Relaxed point defects in Sn5ZrCdO13 (C2/m)

Each is one defect in a periodic cell, named by the atoms that it adds and removes. Nearby atoms may have rearranged, and its site needn't be the most stable one. Unless it was free, the lattice is the bulk crystal's, which may come from another functional.

Zr in place of one O atom (Cd8O103Sn40Zr9, charge +5, atomic moments summing to 0.6 μB), loosely relaxed in r2SCAN:
160
Lattice="-0.5728 -6.4391 6.7519 0.5728 -6.4391 -6.7519 23.0622 -1.6098 -0.3953" pbc="T T T"
Sn 15.064 -8.146 -6.011
O 17.092 -8.11 -5.95
O 19.71 -8.078 -5.695
Sn 21.784 -8.08 -5.581
Cd 11.923 -6.61 -5.605
O 0.775 -6.488 -5.061
Sn 2.075 -8.085 -4.964
Sn 2.002 -4.852 -4.97
O 3.366 -6.427 -4.874
Zr 8.901 -8.102 -4.684
Sn 5.346 -6.503 -4.707
O 14.787 -6.529 -4.707
O 15.089 -9.677 -4.639
O 7.441 -6.671 -4.532
O 21.687 -9.686 -4.268
O 10.232 -9.61 -4.308
Cd 12.429 -9.607 -4.335
O 21.684 -6.467 -4.276
O 10.132 -6.32 -4.342
O 18.17 -9.688 -3.73
O 18.177 -6.48 -3.746
O 5.324 -8.091 -3.394
O 5.531 -4.83 -3.437
Zr 10.88 -4.867 -3.052
O 1.961 -8.07 -2.888
O 1.904 -4.843 -2.905
O 13.552 -11.321 -2.791
O 13.415 -8.22 -2.833
O 12.966 -4.843 -2.777
Zr 14.713 -6.5 -2.633
O 15.961 -4.897 -2.554
O 8.584 -4.823 -2.637
O 16.195 -11.339 -2.522
Zr 15.048 -9.696 -2.545
O 16.086 -7.958 -2.472
Sn 18.271 -11.323 -2.425
Sn 18.217 -8.071 -2.412
Sn 18.157 -4.879 -2.427
O 20.258 -11.306 -2.302
O 20.227 -8.092 -2.313
O 20.197 -4.865 -2.33
Sn 21.558 -9.687 -2.202
Sn 21.513 -6.463 -2.205
Sn 21.512 -3.259 -2.205
O 22.837 -11.296 -2.107
O 22.816 -8.065 -2.1
O 22.803 -4.856 -2.098
O 10.515 -3.329 -1.675
Cd 11.806 -11.182 -1.607
Sn 1.816 -9.68 -1.58
Sn 1.793 -6.448 -1.591
Sn 1.782 -3.235 -1.593
O 3.88 -6.427 -1.502
O 10.553 -6.12 -1.468
O 3.871 -3.24 -1.506
O 3.897 -9.711 -1.36
Cd 11.894 -7.779 -1.361
Sn 5.137 -4.83 -1.363
Sn 5.196 -11.28 -1.346
O 6.506 -9.61 -1.273
Sn 5.1 -8.053 -1.346
O 6.486 -6.455 -1.256
O 6.463 -3.21 -1.256
Sn 8.46 -3.215 -1.264
Sn 5.098 -1.613 -1.35
Sn 8.517 -9.658 -1.192
O 10.529 -9.507 -1.163
Sn 8.5 -6.398 -1.158
O 17.988 -12.938 -1.131
O 17.957 -9.701 -1.139
O 18.051 -6.469 -1.111
O 18.037 -3.287 -1.111
O 10.493 -12.788 -0.944
O 14.468 -12.973 -0.555
O 14.525 -9.719 -0.561
O 14.388 -6.463 -0.554
O 14.381 -3.407 -0.561
Cd 12.067 -4.191 -0.534
O 1.701 -11.287 -0.267
O 1.749 -8.06 -0.276
O 1.742 -4.842 -0.279
O 1.752 -1.631 -0.273
O 21.313 -12.909 -0.141
O 21.299 -9.687 -0.146
O 21.282 -6.467 -0.141
O 21.281 -3.251 -0.14
O 8.409 -11.245 0.142
O 8.642 -8.021 0.125
O 8.576 -4.769 0.089
O 8.602 -1.645 0.11
O 12.449 -11.295 0.58
O 12.413 -1.94 0.554
O 4.946 -8.024 0.705
O 12.489 -8.022 0.717
O 5.044 -4.823 0.707
O 4.985 -1.639 0.717
O 5.349 -11.283 0.806
Sn 14.476 -11.344 0.771
O 16.502 -11.335 0.838
Sn 14.535 -8.127 0.764
O 16.554 -8.097 0.801
O 16.598 -4.89 0.829
Sn 17.852 -12.927 0.942
Sn 17.859 -9.716 0.944
Sn 14.62 -4.938 0.898
O 19.127 -11.317 1.019
Cd 11.144 -9.642 1.036
O 19.152 -8.118 1.049
Sn 17.923 -6.5 0.962
Sn 17.899 -3.259 0.961
O 19.158 -4.869 1.103
Sn 21.204 -11.294 1.169
Sn 21.224 -8.079 1.17
Sn 21.228 -4.859 1.176
O 12.589 -4.928 1.273
O 0.197 -9.659 1.69
O 0.214 -6.451 1.683
O 0.219 -3.248 1.687
Sn 1.49 -8.053 1.783
Sn 1.511 -4.849 1.788
O 2.78 -9.704 1.872
O 2.824 -6.447 1.894
O 2.831 -3.245 1.9
Zr 7.591 -11.253 1.997
Sn 4.751 -9.604 2.033
Sn 4.858 -6.422 2.012
Sn 4.865 -3.238 2.028
O 14.362 -9.741 2.065
O 6.819 -9.439 2.113
O 14.549 -6.584 2.129
O 6.993 -6.416 2.066
Zr 8.266 -7.984 2.215
Zr 8.342 -4.822 2.213
O 7.003 -3.183 2.171
Cd 11.814 -6.647 2.27
O 9.465 -9.9 2.36
O 9.652 -6.444 2.43
O 21.101 -9.69 2.478
O 21.115 -6.474 2.483
O 17.594 -9.714 3.008
O 17.623 -6.51 3.02
O 4.768 -8.011 3.348
O 4.863 -4.837 3.349
O 1.378 -8.058 3.857
O 12.839 -8.008 3.879
O 1.37 -4.847 3.865
Zr 14.165 -9.7 4.088
Zr 14.413 -6.499 4.204
O 15.501 -8.221 4.316
Sn 17.639 -8.121 4.34
O 8.061 -8.022 4.265
O 8.054 -4.816 4.263
O 19.653 -8.08 4.446
O 22.249 -8.098 4.649
Sn 20.99 -6.482 4.551
Cd 11.111 -7.923 5.099
Sn 1.23 -6.452 5.171
O 3.312 -6.408 5.382
O 5.919 -6.475 5.525
Sn 7.928 -6.413 5.534

Zr in place of one Cd atom (Cd7O104Sn40Zr9, charge +2), loosely relaxed in r2SCAN:
160
Lattice="-0.5728 -6.4391 6.7519 0.5728 -6.4391 -6.7519 23.0622 -1.6098 -0.3953" pbc="T T T"
Sn 15.136 -8.071 -6.24
O 17.147 -8.028 -6.014
O 19.76 -8.043 -5.796
Sn 21.833 -8.045 -5.607
Zr 12.287 -6.44 -5.382
O 0.824 -6.437 -5.027
Sn 2.122 -8.046 -4.917
O 14.734 -6.437 -4.945
Sn 2.124 -4.831 -4.917
O 3.435 -6.44 -4.809
Sn 5.486 -6.445 -4.618
O 7.599 -6.444 -4.426
O 10.449 -6.442 -4.363
O 21.693 -9.654 -4.302
Zr 8.878 -8.071 -4.298
O 21.691 -6.435 -4.302
Zr 8.877 -4.816 -4.299
O 10.259 -9.682 -4.109
O 18.257 -9.651 -3.848
O 18.236 -6.43 -3.848
O 5.388 -8.048 -3.303
O 5.388 -4.842 -3.303
O 13.33 -7.975 -3.124
O 13.329 -4.889 -3.126
Zr 14.715 -9.658 -2.872
O 1.955 -8.049 -2.85
Zr 14.836 -6.431 -2.816
O 1.955 -4.829 -2.85
O 16.056 -11.242 -2.714
O 16.075 -8.058 -2.746
O 16.075 -4.805 -2.747
Sn 18.154 -11.258 -2.535
Sn 18.171 -8.045 -2.533
Sn 18.171 -4.815 -2.532
O 20.208 -11.266 -2.348
O 8.662 -8.037 -2.253
O 20.215 -8.043 -2.347
O 8.663 -4.849 -2.256
O 20.216 -4.827 -2.347
O 8.771 -11.328 -2.204
Sn 21.522 -9.658 -2.234
Sn 21.53 -6.436 -2.233
O 22.823 -11.267 -2.123
O 22.826 -8.048 -2.125
O 22.826 -4.825 -2.125
Cd 11.43 -11.312 -1.906
Cd 11.687 -8.051 -1.706
Cd 11.689 -4.83 -1.705
Sn 1.819 -9.658 -1.544
Sn 1.819 -6.439 -1.543
Sn 1.821 -3.218 -1.544
O 3.892 -3.224 -1.35
O 3.891 -9.665 -1.35
O 3.887 -6.444 -1.344
O 18.006 -12.87 -1.228
Sn 5.173 -11.277 -1.239
O 18.019 -9.653 -1.224
Sn 5.171 -8.055 -1.239
O 18.004 -6.431 -1.234
Sn 5.172 -4.836 -1.239
O 18.02 -3.208 -1.224
Sn 5.174 -1.615 -1.239
O 6.499 -9.667 -1.146
O 6.491 -6.446 -1.108
O 6.5 -3.225 -1.148
Sn 8.523 -9.653 -0.95
Sn 8.524 -3.237 -0.953
Sn 8.523 -6.441 -0.932
O 14.584 -12.874 -0.757
O 10.534 -9.671 -0.836
O 14.561 -9.643 -0.791
O 10.529 -6.44 -0.824
O 14.595 -6.434 -0.785
O 10.535 -3.21 -0.837
O 14.562 -3.226 -0.795
O 10.587 -12.881 -0.495
O 21.345 -12.875 -0.165
O 1.724 -11.268 -0.234
O 21.348 -9.655 -0.165
O 1.721 -8.05 -0.234
O 21.351 -6.435 -0.166
O 1.72 -4.828 -0.234
O 21.348 -3.215 -0.165
O 1.724 -1.609 -0.234
O 8.423 -11.232 0.394
O 8.48 -8.052 0.397
O 12.554 -8.037 0.426
O 8.48 -4.833 0.398
O 12.555 -4.835 0.425
O 8.422 -1.659 0.393
O 12.487 -11.289 0.509
Sn 14.56 -11.24 0.514
O 12.491 -1.585 0.511
Sn 14.554 -8.038 0.554
Sn 14.555 -4.829 0.552
O 16.573 -11.272 0.738
O 16.582 -8.044 0.71
O 16.583 -4.816 0.71
Sn 17.918 -12.87 0.842
O 5.062 -11.271 0.833
Sn 17.905 -9.649 0.844
O 5.057 -8.061 0.833
Sn 17.899 -6.43 0.841
O 5.057 -4.827 0.833
Sn 17.907 -3.212 0.845
O 5.062 -1.617 0.833
O 19.186 -11.258 0.955
O 19.184 -8.038 0.953
O 19.185 -4.824 0.953
Sn 21.258 -11.264 1.144
Sn 21.252 -8.044 1.144
Sn 21.254 -4.826 1.144
Cd 11.347 -9.581 1.283
Cd 11.398 -6.435 1.316
Cd 11.347 -3.29 1.282
O 0.249 -9.66 1.724
O 0.244 -6.438 1.723
O 0.247 -3.215 1.724
O 14.42 -9.664 1.838
Sn 1.541 -8.048 1.833
Sn 1.539 -4.828 1.833
O 14.423 -3.205 1.839
O 2.853 -9.658 1.948
O 2.85 -6.439 1.942
O 14.442 -6.433 1.862
O 2.852 -3.221 1.947
Sn 4.893 -9.667 2.143
Sn 4.888 -6.444 2.131
Sn 4.892 -3.222 2.143
O 6.972 -6.444 2.336
O 6.985 -9.666 2.366
O 6.985 -3.221 2.368
O 21.12 -9.654 2.45
Zr 8.265 -8.048 2.455
O 21.121 -6.435 2.45
Zr 8.267 -4.839 2.457
O 9.686 -9.643 2.642
O 9.721 -6.445 2.693
O 17.684 -9.649 2.904
O 17.66 -6.43 2.904
O 4.814 -8.052 3.449
O 4.814 -4.837 3.449
O 12.761 -8.035 3.788
O 12.761 -4.831 3.789
Zr 14.142 -9.645 3.879
O 1.381 -8.047 3.901
Zr 14.185 -6.432 3.908
O 1.38 -4.83 3.901
O 15.483 -8.062 4.035
Sn 17.581 -8.041 4.216
O 19.635 -8.044 4.403
Sn 20.949 -9.654 4.518
O 8.2 -7.999 4.547
Sn 20.946 -6.436 4.517
O 22.25 -8.045 4.63
Cd 10.85 -8.01 4.836
Sn 1.246 -6.438 5.208
O 3.318 -6.444 5.404
O 5.93 -6.446 5.635
Sn 7.954 -6.445 5.912

Sn in place of one O atom (Cd8O103Sn41Zr8, charge +2), loosely relaxed in r2SCAN:
160
Lattice="-0.5728 -6.4391 6.7519 0.5728 -6.4391 -6.7519 23.0622 -1.6098 -0.3953" pbc="T T T"
Sn 15.184 -8.066 -6.107
O 17.193 -8.053 -5.978
O 19.759 -8.039 -5.744
Sn 21.787 -8.054 -5.594
O 0.758 -6.472 -5.047
Cd 12.587 -6.396 -5.017
Sn 2.038 -8.079 -4.944
Sn 1.965 -4.83 -4.949
O 3.302 -6.417 -4.845
O 15.012 -6.421 -4.793
Sn 5.26 -6.519 -4.696
O 7.279 -6.667 -4.59
Zr 8.59 -8.228 -4.472
O 21.696 -9.665 -4.284
O 21.719 -6.436 -4.286
O 18.317 -9.656 -3.794
O 18.268 -6.432 -3.795
Sn 10.391 -5.721 -3.737
O 5.269 -8.114 -3.375
O 5.533 -4.825 -3.422
O 1.943 -8.061 -2.875
O 13.492 -7.993 -2.883
O 1.893 -4.83 -2.888
O 13.556 -4.842 -2.856
Zr 14.778 -9.631 -2.754
Zr 14.969 -6.419 -2.687
O 16.167 -11.196 -2.587
O 16.174 -8.076 -2.613
O 16.189 -4.774 -2.609
Sn 18.237 -11.252 -2.471
Sn 18.23 -8.048 -2.476
O 8.401 -4.821 -2.484
Sn 18.238 -4.815 -2.476
O 8.634 -11.294 -2.358
O 8.522 -8.071 -2.407
O 20.262 -11.276 -2.323
O 20.259 -8.037 -2.338
O 20.264 -4.831 -2.335
Sn 21.544 -9.655 -2.217
Sn 21.562 -6.436 -2.218
O 22.845 -11.259 -2.106
O 22.842 -8.054 -2.11
O 22.846 -4.823 -2.107
O 10.488 -6.311 -1.709
Cd 11.729 -11.321 -1.625
Sn 1.821 -9.666 -1.558
Sn 1.819 -6.439 -1.571
Sn 1.823 -3.224 -1.566
Cd 11.838 -8.031 -1.488
O 3.882 -6.42 -1.523
O 3.887 -3.251 -1.48
Sn 5.208 -11.283 -1.301
O 3.875 -9.71 -1.348
Sn 5.116 -8.064 -1.318
Sn 5.185 -4.836 -1.323
Cd 12.047 -4.781 -1.334
Sn 5.147 -1.623 -1.302
O 18.061 -12.868 -1.168
O 6.473 -9.639 -1.191
O 18.128 -9.649 -1.158
O 6.448 -6.474 -1.168
O 18.067 -6.433 -1.173
O 6.485 -3.219 -1.171
O 18.136 -3.214 -1.156
Sn 8.522 -9.667 -1.077
Sn 8.48 -6.456 -1.109
Sn 8.549 -3.252 -1.095
O 10.526 -9.654 -0.921
O 10.56 -3.256 -0.92
O 10.506 -12.845 -0.733
O 14.608 -9.6 -0.686
O 14.553 -3.252 -0.67
O 14.687 -12.879 -0.644
O 14.556 -6.417 -0.642
O 1.744 -8.046 -0.252
O 1.733 -4.835 -0.258
O 1.685 -11.271 -0.24
O 21.327 -9.651 -0.156
O 21.338 -6.441 -0.157
O 21.332 -3.226 -0.153
O 1.734 -1.62 -0.246
O 21.356 -12.876 -0.148
O 8.604 -8.025 0.245
O 8.55 -4.892 0.217
O 8.251 -11.264 0.278
O 8.434 -1.649 0.276
O 12.634 -11.204 0.428
O 12.603 -1.627 0.525
Sn 14.614 -11.226 0.625
O 12.478 -8.002 0.647
O 4.847 -8.018 0.724
Sn 14.538 -8.042 0.669
O 4.948 -4.862 0.736
Sn 14.577 -4.821 0.709
O 4.888 -1.675 0.745
O 5.229 -11.261 0.837
O 16.618 -11.252 0.776
O 16.585 -8.041 0.766
O 12.529 -4.875 0.766
O 16.601 -4.822 0.77
Sn 17.915 -12.871 0.898
Sn 17.914 -9.639 0.898
Sn 17.895 -6.439 0.897
Sn 17.926 -3.224 0.899
O 19.184 -11.262 1.01
O 19.184 -8.031 1.016
O 19.184 -4.842 1.016
Sn 21.217 -11.259 1.157
Cd 11.251 -9.733 1.24
Sn 21.228 -8.045 1.158
Sn 21.226 -4.837 1.158
Cd 11.29 -3.149 1.294
O 0.192 -9.623 1.704
O 0.211 -6.439 1.701
O 0.205 -3.245 1.702
Sn 1.5 -8.028 1.811
Sn 1.505 -4.849 1.812
O 2.738 -9.7 1.909
O 2.819 -6.437 1.928
O 2.778 -3.237 1.923
O 14.496 -9.643 1.959
O 14.498 -6.45 1.998
O 14.525 -3.204 1.971
Zr 7.379 -11.219 2.138
Sn 4.701 -9.582 2.057
Cd 11.893 -6.475 2.143
Sn 4.892 -6.445 2.063
Sn 4.795 -3.28 2.055
O 6.731 -9.332 2.172
O 6.98 -6.498 2.195
O 6.859 -3.388 2.181
Zr 8.355 -8.102 2.343
Zr 8.337 -4.943 2.337
O 9.408 -9.986 2.471
O 21.123 -9.651 2.47
O 9.705 -6.494 2.516
O 21.138 -6.441 2.473
O 9.533 -3.213 2.485
O 17.741 -9.643 2.959
O 17.671 -6.431 2.966
O 4.668 -8.017 3.392
O 4.768 -4.861 3.39
O 12.895 -4.894 3.834
O 1.381 -8.045 3.884
O 12.875 -7.958 3.851
O 1.363 -4.837 3.888
Zr 14.234 -9.646 3.995
Zr 14.438 -6.421 4.092
O 15.603 -8.088 4.182
Sn 17.669 -8.048 4.284
O 8.12 -8.066 4.392
O 19.692 -8.036 4.433
Sn 20.98 -9.655 4.536
Sn 20.999 -6.437 4.539
O 22.278 -8.055 4.647
Cd 11.153 -7.971 5.193
Sn 1.258 -6.44 5.198
O 3.312 -6.419 5.447
O 5.917 -6.481 5.546
Sn 7.968 -6.459 5.722

Sn in place of one O atom (Cd8O103Sn41Zr8, charge +4), loosely relaxed in r2SCAN:
160
Lattice="-0.5728 -6.4391 6.7519 0.5728 -6.4391 -6.7519 23.0622 -1.6098 -0.3953" pbc="T T T"
Sn 15.126 -8.036 -6.138
O 17.173 -8.043 -5.969
Sn 21.684 -8.047 -5.753
O 19.721 -8.042 -5.668
Cd 11.957 -6.433 -5.407
Sn 2.273 -8.109 -5.083
O 0.853 -6.44 -5.09
O 3.439 -6.44 -4.92
O 15.104 -6.426 -4.827
Sn 5.504 -6.441 -4.709
O 7.5 -6.445 -4.506
Zr 8.871 -4.838 -4.35
Zr 8.869 -8.053 -4.349
O 10.205 -9.65 -4.211
O 21.974 -9.47 -4.157
O 21.978 -6.627 -4.154
O 10.186 -6.445 -4.176
O 18.292 -9.656 -3.748
O 18.29 -6.442 -3.747
O 5.284 -8.035 -3.376
O 5.282 -4.847 -3.378
Sn 0.597 -6.44 -3.075
O 1.905 -7.982 -2.987
O 13.41 -8.043 -2.978
O 1.904 -4.897 -2.988
O 13.42 -4.813 -2.968
Zr 14.758 -9.659 -2.789
Zr 14.762 -6.428 -2.794
O 16.113 -11.258 -2.622
O 16.097 -8.046 -2.6
O 16.116 -4.828 -2.617
Sn 18.131 -11.276 -2.452
Sn 18.134 -4.819 -2.454
Sn 18.102 -8.05 -2.435
O 8.609 -11.282 -2.306
O 20.22 -11.3 -2.344
O 8.517 -8.065 -2.295
O 20.167 -8.049 -2.277
O 8.515 -4.832 -2.296
O 20.222 -4.796 -2.345
Sn 21.542 -3.225 -2.181
O 22.818 -11.206 -2.075
O 22.819 -4.891 -2.074
Sn 21.359 -9.686 -2.046
Sn 21.359 -6.411 -2.046
O 22.688 -8.049 -1.797
Cd 11.727 -11.277 -1.625
Sn 1.81 -9.591 -1.62
Cd 11.751 -8.046 -1.622
Cd 11.746 -4.839 -1.634
Sn 1.81 -3.289 -1.615
O 3.874 -9.622 -1.46
O 3.875 -3.265 -1.459
Sn 5.143 -11.296 -1.312
Sn 5.352 -8.157 -1.346
Sn 5.347 -4.737 -1.346
Sn 5.143 -1.593 -1.308
O 6.501 -9.76 -1.177
O 6.417 -6.446 -1.218
O 6.499 -3.134 -1.176
O 18.123 -12.874 -1.118
O 18.17 -9.676 -1.117
O 18.17 -6.421 -1.119
O 18.125 -3.221 -1.119
Sn 8.571 -9.686 -0.98
Sn 8.548 -6.449 -0.99
Sn 8.568 -3.212 -0.982
O 10.517 -12.882 -0.822
O 10.548 -9.648 -0.808
O 10.529 -6.442 -0.823
O 10.546 -3.234 -0.822
O 14.645 -12.864 -0.705
O 14.633 -9.652 -0.71
O 14.635 -6.428 -0.712
O 14.645 -3.212 -0.703
Sn 2.975 -6.441 -0.526
O 1.742 -11.233 -0.334
O 1.742 -1.646 -0.332
O 1.752 -8.053 -0.225
O 1.753 -4.829 -0.224
O 21.364 -12.835 -0.109
O 21.364 -3.258 -0.111
O 21.33 -9.686 -0.027
O 21.331 -6.412 -0.029
O 8.406 -11.287 0.329
O 8.349 -8.058 0.308
O 8.353 -4.837 0.309
O 8.407 -1.612 0.33
O 12.566 -11.275 0.508
O 12.593 -8.047 0.501
O 12.574 -4.82 0.498
O 12.557 -1.593 0.498
Sn 14.567 -11.254 0.616
Sn 14.602 -8.038 0.612
Sn 14.575 -4.824 0.614
O 4.915 -11.254 0.747
O 4.934 -8.006 0.7
O 4.934 -4.879 0.702
O 16.627 -11.237 0.78
O 16.655 -8.042 0.759
O 16.631 -4.845 0.782
O 4.915 -1.63 0.751
Sn 17.845 -12.86 0.939
Sn 17.926 -9.656 0.943
Sn 17.928 -6.43 0.943
Sn 17.85 -3.222 0.938
O 19.241 -11.312 1.142
O 19.231 -8.045 1.094
O 19.243 -4.776 1.138
Sn 21.241 -8.048 1.243
Sn 21.265 -11.292 1.277
Sn 21.267 -4.804 1.27
Cd 11.462 -9.652 1.382
Cd 11.464 -6.439 1.365
Cd 11.44 -3.212 1.364
Sn 1.701 -11.211 1.668
O 0.257 -9.713 1.689
O 2.86 -6.442 1.652
O 0.259 -3.168 1.689
Sn 1.464 -8.08 1.84
O 0.24 -6.44 1.755
Sn 1.465 -4.802 1.841
O 2.869 -9.598 1.919
O 14.524 -9.646 1.924
O 14.523 -6.431 1.924
O 2.869 -3.283 1.921
O 14.513 -3.213 1.923
Sn 4.923 -9.646 2.058
Sn 5 -6.444 2.124
Sn 4.922 -3.238 2.062
O 6.927 -9.651 2.252
O 6.981 -6.445 2.266
O 6.926 -3.24 2.253
Zr 8.339 -8.061 2.402
Zr 8.339 -4.831 2.404
O 9.635 -9.679 2.537
O 21.246 -9.67 2.546
O 9.653 -6.446 2.521
O 21.245 -6.423 2.545
O 17.746 -9.649 3.001
O 17.747 -6.446 3.001
O 4.725 -8.042 3.368
O 4.724 -4.847 3.366
O 12.85 -8.046 3.798
O 12.838 -4.833 3.793
O 1.351 -8.07 3.862
O 1.352 -4.812 3.862
Zr 14.22 -9.647 3.969
Zr 14.213 -6.438 3.968
O 15.558 -8.041 4.134
Sn 17.593 -8.048 4.315
O 8.032 -8.054 4.444
O 19.689 -8.048 4.513
Sn 20.967 -6.431 4.57
O 22.269 -8.047 4.73
Cd 11.152 -8.042 5.113
Sn 1.237 -6.44 5.149
O 3.264 -6.444 5.304
O 5.867 -6.445 5.576
Sn 7.951 -6.45 5.759

Sn in place of one O atom (Cd8O103Sn41Zr8, charge +3, atomic moments summing to 0.6 μB), loosely relaxed in r2SCAN:
160
Lattice="-0.5728 -6.4391 6.7519 0.5728 -6.4391 -6.7519 23.0622 -1.6098 -0.3953" pbc="T T T"
O 13.141 -8.063 -6.188
Sn 15.16 -8.064 -6.101
O 17.174 -8.055 -5.999
O 19.749 -8.026 -5.743
Sn 21.784 -8.05 -5.598
O 0.764 -6.472 -5.054
Sn 2.041 -8.076 -4.952
Cd 12.506 -6.441 -4.954
Sn 1.969 -4.834 -4.959
O 3.325 -6.419 -4.858
O 15.007 -6.431 -4.781
Sn 5.288 -6.518 -4.695
O 7.342 -6.629 -4.583
Zr 8.583 -8.246 -4.486
O 21.695 -9.66 -4.289
O 21.722 -6.435 -4.29
O 18.299 -9.648 -3.796
O 18.219 -6.433 -3.795
Sn 10.431 -5.478 -3.482
O 5.313 -8.114 -3.384
O 5.534 -4.827 -3.43
O 1.956 -8.06 -2.882
O 13.456 -7.969 -2.943
O 13.517 -4.863 -2.904
O 1.908 -4.829 -2.895
Zr 14.755 -9.634 -2.747
Zr 14.988 -6.417 -2.685
O 16.158 -11.173 -2.579
O 16.147 -8.088 -2.57
O 8.538 -4.871 -2.572
O 16.168 -4.758 -2.595
Sn 18.241 -11.248 -2.474
Sn 18.223 -8.048 -2.471
Sn 18.236 -4.813 -2.476
O 8.645 -11.315 -2.377
O 8.564 -8.057 -2.427
O 20.262 -11.278 -2.331
O 20.253 -8.034 -2.345
O 20.261 -4.832 -2.346
Sn 21.541 -9.653 -2.221
Sn 21.559 -6.435 -2.222
O 22.846 -11.255 -2.112
O 22.842 -8.052 -2.112
O 22.846 -4.822 -2.109
Cd 11.78 -11.36 -1.55
Sn 1.821 -9.665 -1.566
Sn 1.818 -6.438 -1.579
O 10.498 -6.332 -1.554
Sn 1.823 -3.222 -1.575
Cd 11.857 -8.061 -1.497
O 3.89 -6.428 -1.53
O 3.9 -3.245 -1.48
O 3.887 -9.713 -1.357
Sn 5.21 -11.286 -1.319
Sn 5.118 -8.069 -1.325
Sn 5.175 -4.841 -1.333
Sn 5.157 -1.624 -1.312
O 18.027 -12.865 -1.176
O 18.128 -9.65 -1.159
O 6.491 -9.646 -1.208
O 6.461 -6.471 -1.195
O 18.052 -6.429 -1.175
Cd 12.164 -4.841 -1.221
O 6.511 -3.24 -1.226
O 18.14 -3.216 -1.155
Sn 8.54 -9.678 -1.124
Sn 8.477 -6.491 -1.077
Sn 8.559 -3.255 -1.103
O 10.575 -3.323 -0.963
O 10.539 -9.677 -0.946
O 10.512 -12.878 -0.719
O 14.513 -9.616 -0.68
O 14.486 -3.266 -0.661
O 14.623 -12.869 -0.635
O 14.523 -6.397 -0.639
O 1.753 -8.046 -0.261
O 1.745 -4.832 -0.266
O 1.748 -1.62 -0.254
O 21.353 -12.875 -0.153
O 1.696 -11.271 -0.249
O 21.319 -9.652 -0.16
O 21.331 -6.439 -0.16
O 21.324 -3.222 -0.156
O 8.297 -11.271 0.246
O 8.588 -8.067 0.235
O 8.514 -4.887 0.187
O 8.447 -1.662 0.267
O 12.568 -11.227 0.558
O 12.478 -7.966 0.644
Sn 14.573 -11.23 0.658
O 4.864 -8.02 0.718
Sn 14.535 -8.037 0.668
O 16.576 -8.041 0.744
O 4.966 -4.857 0.725
O 4.957 -1.671 0.746
O 5.275 -11.257 0.834
O 16.587 -11.246 0.766
Sn 14.6 -4.82 0.752
O 16.609 -4.817 0.764
Sn 17.891 -12.868 0.896
Sn 17.903 -9.643 0.896
Sn 17.897 -6.44 0.898
O 12.554 -4.871 0.862
Sn 17.931 -3.216 0.9
O 19.168 -11.268 1.012
O 19.174 -8.035 1.02
O 19.18 -4.841 1.025
Sn 21.211 -11.26 1.153
Cd 11.231 -9.657 1.222
Sn 21.222 -8.045 1.154
Sn 21.225 -4.834 1.155
Cd 11.285 -3.174 1.306
O 0.192 -9.627 1.694
O 0.208 -6.437 1.69
O 0.208 -3.241 1.694
Sn 1.488 -8.028 1.799
Sn 1.498 -4.847 1.802
O 2.736 -9.7 1.896
O 2.814 -6.436 1.914
O 2.783 -3.234 1.913
Zr 7.374 -11.175 2.022
O 14.483 -9.631 1.967
O 14.523 -6.46 2.019
Sn 4.874 -6.441 2.049
Sn 4.79 -3.281 2.045
O 14.534 -3.19 1.987
Sn 4.688 -9.578 2.061
O 6.719 -9.33 2.18
O 6.971 -6.486 2.178
Cd 11.904 -6.487 2.196
O 6.867 -3.388 2.178
Zr 8.334 -8.059 2.331
Zr 8.342 -4.939 2.322
O 9.383 -9.938 2.428
O 21.122 -9.651 2.465
O 9.695 -6.488 2.482
O 21.141 -6.441 2.468
O 9.523 -3.212 2.473
O 17.721 -9.644 2.957
O 17.638 -6.434 2.967
O 4.673 -8.008 3.385
O 4.778 -4.86 3.377
O 1.39 -8.044 3.875
O 12.867 -7.947 3.857
O 12.895 -4.908 3.854
O 1.374 -4.836 3.88
Zr 14.209 -9.643 3.997
Zr 14.476 -6.42 4.114
O 15.589 -8.113 4.211
Sn 17.671 -8.052 4.286
O 8.142 -8.079 4.384
O 19.692 -8.032 4.426
Sn 20.978 -9.654 4.532
Sn 21.003 -6.436 4.534
O 22.28 -8.055 4.644
Cd 11.16 -8.011 5.211
Sn 1.261 -6.44 5.19
O 3.324 -6.421 5.45
O 5.932 -6.482 5.538
Sn 7.979 -6.477 5.706
